Relaxed surfaces of BaPMgO4F (P21/c)

Miller indices refer to the conventional cell with roughly a = 5.3 Å, b = 8.6 Å, c = 10.8 Å, beta = 90.4°. A slab's termination, or an adsorbate's site, needn't be the most stable one. Unless it was free, the lattice is the bulk crystal's, which may come from another functional.

A (100) slab (8 Ba, 8 F, 8 Mg, 32 O and 8 P atoms), relaxed in r2SCAN:
64
Lattice="8.7095 0 0 0 10.5908 0 0 0 26.2886" pbc="T T F"
Ba 1.027 3.306 8.311
Ba 3.328 8.602 8.311
F 3.463 3.301 8.621
F 0.892 8.596 8.621
O 3.096 0.355 9.008
O 1.258 5.651 9.008
O 7.621 3.022 9.754
O 6.257 5.108 9.819
O 5.443 8.317 9.754
O 6.807 10.403 9.819
O 0.978 1.246 9.981
O 3.377 6.541 9.981
P 2.324 0.538 10.308
P 2.031 5.834 10.308
Mg 7.83 1.238 10.478
Mg 3.797 3.15 10.46
Mg 5.235 6.533 10.478
Mg 0.557 8.446 10.46
P 6.786 3.96 10.672
P 6.278 9.255 10.672
O 2.335 4.45 10.949
O 2.02 9.746 10.949
O 5.584 3.112 11.189
O 7.481 8.408 11.189
O 3.07 1.483 11.281
O 1.284 6.778 11.281
O 7.647 4.422 11.843
O 5.418 9.717 11.843
F 7.834 1.3 12.349
F 5.23 6.595 12.349
Ba 1.007 3.046 12.991
Ba 3.347 8.342 12.991
Ba 5.362 1.34 13.298
Ba 7.702 6.635 13.298
F 3.479 3.086 13.939
F 0.876 8.382 13.939
O 1.063 5.26 14.445
O 3.292 10.556 14.445
O 7.425 2.903 15.008
O 5.639 8.199 15.008
O 1.229 1.274 15.099
O 3.126 6.569 15.099
O 6.375 5.231 15.339
O 6.689 10.527 15.339
P 2.431 0.426 15.616
P 1.924 5.722 15.616
Mg 8.152 1.236 15.829
Mg 3.475 3.148 15.811
Mg 4.912 6.532 15.829
Mg 0.88 8.444 15.811
P 6.679 3.848 15.981
P 6.386 9.144 15.981
O 5.333 3.141 16.308
O 7.731 8.436 16.308
O 3.266 1.365 16.535
O 2.452 4.574 16.469
O 1.088 6.66 16.535
O 1.903 9.87 16.469
O 7.451 4.031 17.281
O 5.613 9.327 17.281
F 7.818 1.085 17.668
F 5.247 6.381 17.668
Ba 5.381 1.08 17.977
Ba 7.683 6.375 17.977

A (110) slab (12 Ba, 12 F, 12 Mg, 48 O and 12 P atoms), relaxed in r2SCAN with the first 36 atoms held:
96
Lattice="10.162 0 0 0.2368 10.5881 0 0 0 29.4465" pbc="T T F"
Mg 9.254 3.38 12.251
O 1.413 8.251 12.384
O 8.359 1.669 12.578
Mg 0.518 6.54 12.711
Ba 5.726 3.144 12.994
O 1.922 5.243 12.953
O 2.255 10.532 13.082
O 2.858 2.922 13.323
O 0.423 3.342 13.63
P 1.48 9.277 13.551
F 5.191 8.486 13.66
P 1.831 3.973 13.833
O 10.25 9.641 14.046
O 5.016 5.453 14.146
Mg 2.933 1.189 14.233
Ba 7.831 8.393 14.187
F 9.804 6.615 14.369
O 2.299 8.597 14.686
O 4.776 1.156 14.761
F 7.432 3.139 15.078
Mg 4.141 8.564 15.213
Ba 9.406 1.36 15.259
O 2.058 4.3 15.301
O 6.986 0.112 15.4
P 5.244 5.781 15.613
F 1.884 1.268 15.787
O 6.652 6.411 15.816
P 5.595 0.476 15.895
O 4.216 6.831 16.123
O 5.056 9.81 16.365
O 5.152 4.511 16.494
Ba 1.349 6.61 16.453
Mg 6.557 3.213 16.735
O 8.878 8.084 16.868
O 5.661 1.502 17.062
Mg 7.982 6.373 17.195
O 3.79 8.626 7.786
O 4.236 5.054 8.222
Mg 3.843 6.849 8.614
Ba 8.341 3.448 8.743
O 5.91 3.27 8.867
O 5.373 10.343 8.959
F 8.189 8.734 9.138
P 4.192 9.367 9.067
O 3.595 2.78 9.252
P 4.567 3.977 9.254
O 7.887 5.687 9.612
Mg 5.416 1.503 9.709
O 2.962 9.977 9.738
F 2.34 6.81 9.777
Ba 0.439 8.63 9.833
O 4.835 8.189 9.944
O 7.377 1.5 10.29
Mg 6.773 8.772 10.36
F 10.138 3.351 10.582
O 4.69 4.574 10.672
O 9.616 0.417 10.771
Ba 2.018 1.629 10.893
P 7.997 6.038 11.083
P 8.216 0.708 11.337
O 9.398 6.674 11.34
F 4.638 1.39 11.465
O 6.947 7.081 11.528
O 7.694 10.007 11.708
O 7.9 4.75 11.964
Ba 4.06 6.738 12.025
Ba 3.014 3.015 17.421
O 9.336 5.003 17.483
O 9.779 10.335 17.738
O 0.127 2.672 17.919
F 2.437 8.363 17.981
O 7.839 3.079 18.106
P 9.02 9.045 18.11
P 9.239 3.715 18.364
Ba 5.056 8.125 18.553
O 7.621 9.336 18.676
O 2.384 5.179 18.774
F 7.099 6.403 18.865
Mg 0.301 0.982 19.086
O 9.859 8.253 19.157
O 2.239 1.564 19.502
Ba 6.635 1.123 19.613
F 4.734 2.943 19.67
Mg 1.658 8.25 19.738
O 4.349 10.364 19.709
O 9.349 4.066 19.835
P 2.507 5.776 20.193
O 3.479 6.974 20.195
F 9.047 1.019 20.309
P 2.882 0.386 20.379
O 1.938 9.998 20.488
O 1.164 6.483 20.58
Ba 8.895 6.305 20.703
Mg 3.232 2.905 20.832
O 2.839 4.7 21.225
O 3.284 1.127 21.661

A (001) slab (4 Ba, 4 F, 4 Mg, 16 O and 4 P atoms), relaxed in r2SCAN with the first 14 atoms held:
32
Lattice="5.2354 0 0 0 8.7095 0 0 0 25.1009" pbc="T T F"
O 0.883 3.396 10.46
P 2.012 2.451 10.842
O 1.441 1.152 11.479
Mg 1.937 8.01 11.493
F 3.806 7.909 11.629
Ba 4.712 5.373 11.701
O 2.945 3.09 11.91
O 1.141 7.444 13.19
Ba 4.61 1.019 13.4
F 0.28 3.554 13.472
Mg 2.149 3.656 13.608
O 2.645 5.507 13.622
P 2.074 6.806 14.259
O 3.203 7.751 14.641
F 0.795 1.621 7.391
O 1.491 5.41 8.003
Ba 4.837 3.796 8.169
O 2.573 7.676 8.346
Mg 2.06 0.737 8.378
P 2.25 6.302 8.977
O 3.554 5.602 9.399
O 2.83 2.049 9.578
O 1.421 6.609 10.27
O 2.665 2.254 14.831
O 1.256 6.404 15.523
O 0.532 1.248 15.702
P 1.836 1.947 16.124
Mg 2.027 5.092 16.723
O 1.513 3.321 16.755
Ba 4.484 8.151 16.931
O 2.596 1.056 17.097
F 3.291 5.976 17.71
